Relaxed structures: Sr2H4SeS3

A uniaxial stress strained Sr2H4SeS3 along [001]. Positive strain is tensile. Indices refer to the conventional cell of the ordered crystal (Cm). On the hexagonal axes of the simpler crystal in which Se and S aren't told apart, [001] is of the type <10-10>. The atoms and the rest of the lattice relaxed, so that the only stress is the imposed one.

Sr2H4SeS3 (Cm), relaxed in LDA (SIESTA):
{"group": "Cm", "cell": {"a": 13.567, "b": 4.577, "c": 7.935, "beta": 124.39}, "sites": [["H", "2a", 0.235, 0.5, 0.0908], ["H", "2a", 0.2503, 0, 0.5277], ["H", "2a", 0.2506, 0.5, 0.3801], ["H", "2a", 0.2547, 0, 0.98], ["S", "2a", 0.1115, 0.5, 0.9547], ["S", "2a", 0.1285, 0, 0.4442], ["S", "2a", 0.3766, 0, 0.0664], ["Se", "2a", 0.3825, 0.5, 0.541], ["Sr", "2a", 0.0249, 0.5, 0.5183], ["Sr", "2a", 0.4855, 0.5, 0.9968]]}

Sr2H4SeS3 (Cm), -1% uniaxial strain along [001], relaxed in r2SCAN+D3(BJ) (our DFT code):
{"group": "Cm", "cell": {"a": 14.264, "b": 4.699, "c": 8.009, "beta": 123.92}, "sites": [["H", "2a", 0.2263, 0.5, 0.0531], ["H", "2a", 0.2449, 0, 0.5822], ["H", "2a", 0.2674, 0.5, 0.4377], ["H", "2a", 0.2712, 0, 0.9367], ["S", "2a", 0.113, 0.5, 0.9475], ["S", "2a", 0.3807, 0.5, 0.5443], ["S", "2a", 0.3846, 0, 0.0507], ["Se", "2a", 0.1217, 0, 0.4576], ["Sr", "2a", 0.4933, 0, 0.4979], ["Sr", "2a", 0.4969, 0.5, 0.9922]]}

Sr2H4SeS3 (Cm), -1% uniaxial strain along [001], relaxed in rVV10 (our DFT code):
{"group": "Cm", "cell": {"a": 14.191, "b": 4.729, "c": 8.06, "beta": 124.35}, "sites": [["H", "2a", 0.2293, 0.5, 0.0564], ["H", "2a", 0.2494, 0, 0.5868], ["H", "2a", 0.264, 0.5, 0.4341], ["H", "2a", 0.2681, 0, 0.9337], ["S", "2a", 0.1139, 0.5, 0.9486], ["S", "2a", 0.3795, 0.5, 0.5426], ["S", "2a", 0.3837, 0, 0.0504], ["Se", "2a", 0.123, 0, 0.4586], ["Sr", "2a", 0.4927, 0, 0.4978], ["Sr", "2a", 0.4963, 0.5, 0.9911]]}

Sr2H4SeS3 (Cm), -1% uniaxial strain along [001], relaxed in HSE06+D3(BJ) (our DFT code):
{"group": "Cm", "cell": {"a": 13.927, "b": 4.672, "c": 7.961, "beta": 124.56}, "sites": [["H", "2a", 0.234, 0.5, 0.0689], ["H", "2a", 0.2382, 0, 0.5669], ["H", "2a", 0.2495, 0.5, 0.4112], ["H", "2a", 0.268, 0, 0.942], ["S", "2a", 0.1171, 0.5, 0.9508], ["S", "2a", 0.1214, 0, 0.4579], ["S", "2a", 0.3846, 0, 0.0506], ["Se", "2a", 0.3765, 0.5, 0.5408], ["Sr", "2a", 0.0031, 0, 0.0082], ["Sr", "2a", 0.0075, 0.5, 0.5027]]}

Sr2H4SeS3 (Cm), -1% uniaxial strain along [001], relaxed in LDA (SIESTA):
{"group": "Cm", "cell": {"a": 13.503, "b": 4.609, "c": 7.858, "beta": 123.91}, "sites": [["H", "2a", 0.2453, 0.5, 0.0179], ["H", "2a", 0.2494, 0, 0.621], ["H", "2a", 0.2499, 0.5, 0.4744], ["H", "2a", 0.2649, 0, 0.911], ["S", "2a", 0.1237, 0.5, 0.9352], ["S", "2a", 0.3711, 0.5, 0.5532], ["S", "2a", 0.3885, 0, 0.0427], ["Se", "2a", 0.1175, 0, 0.4606], ["Sr", "2a", 0.0147, 0, 0.0026], ["Sr", "2a", 0.475, 0, 0.4815]]}

Sr2H4SeS3 (Cm), -2% uniaxial strain along [001], relaxed in r2SCAN+D3(BJ) (our DFT code):
{"group": "Cm", "cell": {"a": 14.202, "b": 4.728, "c": 7.928, "beta": 123.37}, "sites": [["H", "2a", 0.2264, 0.5, 0.0486], ["H", "2a", 0.2443, 0, 0.5819], ["H", "2a", 0.2673, 0.5, 0.4409], ["H", "2a", 0.2718, 0, 0.9366], ["S", "2a", 0.1135, 0.5, 0.9492], ["S", "2a", 0.3802, 0.5, 0.5431], ["S", "2a", 0.385, 0, 0.0489], ["Se", "2a", 0.1213, 0, 0.46], ["Sr", "2a", 0.4923, 0, 0.4975], ["Sr", "2a", 0.498, 0.5, 0.9933]]}

Sr2H4SeS3 (Cm), -2% uniaxial strain along [001], relaxed in rVV10 (our DFT code):
{"group": "Cm", "cell": {"a": 14.123, "b": 4.759, "c": 7.979, "beta": 123.76}, "sites": [["H", "2a", 0.2316, 0.5, 0.0657], ["H", "2a", 0.2359, 0, 0.564], ["H", "2a", 0.251, 0.5, 0.4157], ["H", "2a", 0.2708, 0, 0.9477], ["S", "2a", 0.1162, 0.5, 0.9509], ["S", "2a", 0.1206, 0, 0.4583], ["S", "2a", 0.3858, 0, 0.0493], ["Se", "2a", 0.3771, 0.5, 0.5388], ["Sr", "2a", 0.0032, 0, 0.0078], ["Sr", "2a", 0.0078, 0.5, 0.5019]]}

Sr2H4SeS3 (Cm), -2% uniaxial strain along [001], relaxed in HSE06+D3(BJ) (our DFT code):
{"group": "Cm", "cell": {"a": 13.863, "b": 4.7, "c": 7.881, "beta": 123.99}, "sites": [["H", "2a", 0.234, 0.5, 0.0672], ["H", "2a", 0.2378, 0, 0.5666], ["H", "2a", 0.2495, 0.5, 0.4146], ["H", "2a", 0.2684, 0, 0.944], ["S", "2a", 0.1174, 0.5, 0.952], ["S", "2a", 0.1213, 0, 0.4592], ["S", "2a", 0.3847, 0, 0.0483], ["Se", "2a", 0.3763, 0.5, 0.5385], ["Sr", "2a", 0.0033, 0, 0.0078], ["Sr", "2a", 0.0072, 0.5, 0.5019]]}

Sr2H4SeS3 (Cm), -3% uniaxial strain along [001], relaxed in r2SCAN+D3(BJ) (our DFT code):
{"group": "Cm", "cell": {"a": 14.138, "b": 4.758, "c": 7.847, "beta": 122.82}, "sites": [["H", "2a", 0.2261, 0.5, 0.0455], ["H", "2a", 0.2441, 0, 0.5797], ["H", "2a", 0.2674, 0.5, 0.4423], ["H", "2a", 0.272, 0, 0.9377], ["S", "2a", 0.1137, 0.5, 0.9515], ["S", "2a", 0.3801, 0.5, 0.5417], ["S", "2a", 0.385, 0, 0.0473], ["Se", "2a", 0.1213, 0, 0.4626], ["Sr", "2a", 0.4921, 0, 0.4978], ["Sr", "2a", 0.4982, 0.5, 0.9939]]}

Sr2H4SeS3 (Cm), -3% uniaxial strain along [001], relaxed in rVV10 (our DFT code):
{"group": "Cm", "cell": {"a": 14.056, "b": 4.791, "c": 7.898, "beta": 123.18}, "sites": [["H", "2a", 0.2289, 0.5, 0.0483], ["H", "2a", 0.2487, 0, 0.5817], ["H", "2a", 0.2643, 0.5, 0.4373], ["H", "2a", 0.2687, 0, 0.9348], ["S", "2a", 0.1143, 0.5, 0.9532], ["S", "2a", 0.3793, 0.5, 0.5408], ["S", "2a", 0.3839, 0, 0.0479], ["Se", "2a", 0.1229, 0, 0.4642], ["Sr", "2a", 0.4919, 0, 0.4986], ["Sr", "2a", 0.4972, 0.5, 0.9933]]}

Sr2H4SeS3 (Cm), -3% uniaxial strain along [001], relaxed in HSE06+D3(BJ) (our DFT code):
{"group": "Cm", "cell": {"a": 13.794, "b": 4.731, "c": 7.801, "beta": 123.39}, "sites": [["H", "2a", 0.2316, 0.5, 0.0508], ["H", "2a", 0.2499, 0, 0.5842], ["H", "2a", 0.262, 0.5, 0.4361], ["H", "2a", 0.2666, 0, 0.9327], ["S", "2a", 0.1158, 0.5, 0.9538], ["S", "2a", 0.3782, 0.5, 0.54], ["S", "2a", 0.383, 0, 0.0466], ["Se", "2a", 0.1234, 0, 0.4643], ["Sr", "2a", 0.4918, 0, 0.498], ["Sr", "2a", 0.4978, 0.5, 0.9936]]}

Sr2H4SeS3 (Cm), -3% uniaxial strain along [001], other dimensions held, relaxed in r2SCAN+D3(BJ) (our DFT code):
{"group": "Cm", "cell": {"a": 14.179, "b": 4.671, "c": 7.847, "beta": 123.55}, "sites": [["H", "2a", 0.2285, 0.5, 0.4015], ["H", "2a", 0.2468, 0, 0.909], ["H", "2a", 0.2652, 0.5, 0.0964], ["H", "2a", 0.2693, 0, 0.605], ["S", "2a", 0.1152, 0.5, 0.2773], ["S", "2a", 0.3786, 0.5, 0.2178], ["S", "2a", 0.3828, 0, 0.7193], ["Se", "2a", 0.1234, 0, 0.784], ["Sr", "2a", 0.4932, 0, 0.4882], ["Sr", "2a", 0.4971, 0.5, 0.0014]]}

Sr2H4SeS3 (Cm), -3% uniaxial strain along [001], other dimensions held, relaxed in rVV10 (our DFT code):
{"group": "Cm", "cell": {"a": 14.098, "b": 4.701, "c": 7.898, "beta": 123.99}, "sites": [["H", "2a", 0.2316, 0.5, 0.4035], ["H", "2a", 0.2515, 0, 0.9147], ["H", "2a", 0.2618, 0.5, 0.0945], ["H", "2a", 0.2659, 0, 0.6015], ["S", "2a", 0.116, 0.5, 0.2774], ["S", "2a", 0.3775, 0.5, 0.2174], ["S", "2a", 0.3817, 0, 0.7172], ["Se", "2a", 0.1249, 0, 0.7858], ["Sr", "2a", 0.493, 0, 0.4873], ["Sr", "2a", 0.4961, 0.5, 0.0006]]}

Sr2H4SeS3 (Cm), -3% uniaxial strain along [001], other dimensions held, relaxed in HSE06+D3(BJ) (our DFT code):
{"group": "Cm", "cell": {"a": 13.855, "b": 4.643, "c": 7.8, "beta": 124.25}, "sites": [["H", "2a", 0.234, 0.5, 0.061], ["H", "2a", 0.2525, 0, 0.5899], ["H", "2a", 0.2598, 0.5, 0.4286], ["H", "2a", 0.2639, 0, 0.9285], ["S", "2a", 0.1173, 0.5, 0.955], ["S", "2a", 0.3767, 0.5, 0.5374], ["S", "2a", 0.381, 0, 0.0452], ["Se", "2a", 0.1253, 0, 0.4642], ["Sr", "2a", 0.4928, 0, 0.4981], ["Sr", "2a", 0.4967, 0.5, 0.9921]]}
